Relaxed crystal structures

GaSbTe (Pnma), relaxed in r2SCAN+rVV10:
{"group": "Pnma", "cell": {"a": 16.352, "b": 4.159, "c": 5.317}, "sites": [["Sb", "4c", 0.0351, 0.25, 0.1533], ["Ga", "4c", 0.1709, 0.25, 0.8769], ["Te", "4c", 0.3227, 0.25, 0.0568]]}
